Relaxed structures: P21/c XeF4(10-2) on P-4m2 AlInAs2(112) [zincblende (110)]

1 cell of XeF4(10-2) on 1 of AlInAs2(112), with [010] along [1-10]; the film is strained by +3.7% and +1.6% in the plane and −1.8% along its normal. The learned potential PET-MAD placed the film on the substrate, for up to three pairs of terminations. DFT then relaxed up to 6 Å on each side of the interface, with the rest of the substrate held and the rest of the film rigid, and the same atoms of each slab alone.

The strained slab of P21/c XeF4(10-2) alone (48 F and 12 Xe atoms), relaxed in r2SCAN+rVV10:
60
Lattice="5.8546 0 0 0 8.3105 0 0 0 33.6" pbc="T T F"
F 1.373 0.162 6.779
F 4.168 4.295 6.771
F 2.224 6.219 8.14
F 3.336 2.054 8.157
Xe 4.276 3.708 8.62
Xe 1.281 7.867 8.622
F 0.34 1.217 9.111
F 5.218 5.374 9.086
F 1.474 3.648 10.039
F 4.084 7.798 10.038
F 4.399 3.09 10.487
F 1.171 7.234 10.486
F 2.269 1.361 11.4
F 3.306 5.518 11.413
Xe 1.331 3.011 11.895
Xe 4.246 7.171 11.895
F 5.178 0.524 12.362
F 0.4 4.67 12.38
F 4.101 3.036 13.29
F 1.461 7.197 13.294
F 1.201 2.349 13.742
F 4.4 6.511 13.742
F 3.389 0.669 14.692
F 2.204 4.818 14.69
Xe 4.26 2.391 15.149
Xe 1.322 6.532 15.146
F 5.142 4.099 15.611
F 0.442 8.249 15.598
F 1.461 2.419 16.557
F 4.101 6.568 16.553
F 4.4 1.733 17.005
F 1.201 5.881 17.005
F 2.204 0.04 17.953
F 3.389 4.202 17.955
Xe 1.322 1.754 18.409
Xe 4.26 5.923 18.412
F 0.442 3.471 18.861
F 5.142 7.631 18.874
F 4.101 1.79 19.816
F 1.461 5.951 19.82
F 1.201 1.103 20.268
F 4.4 5.266 20.268
F 2.257 3.663 21.262
F 3.33 7.802 21.279
Xe 4.268 1.184 21.693
Xe 1.297 5.336 21.694
F 5.219 2.86 22.131
F 0.338 7.005 22.14
F 1.446 1.136 23.075
F 4.106 5.257 23.073
F 4.437 0.61 23.589
F 1.149 4.744 23.589
F 3.248 3.026 24.534
F 2.337 7.209 24.461
Xe 1.361 0.549 24.961
Xe 4.198 4.711 24.973
F 0.382 2.206 25.416
F 5.162 6.387 25.395
F 4.259 4.154 26.848
F 1.349 8.257 26.824
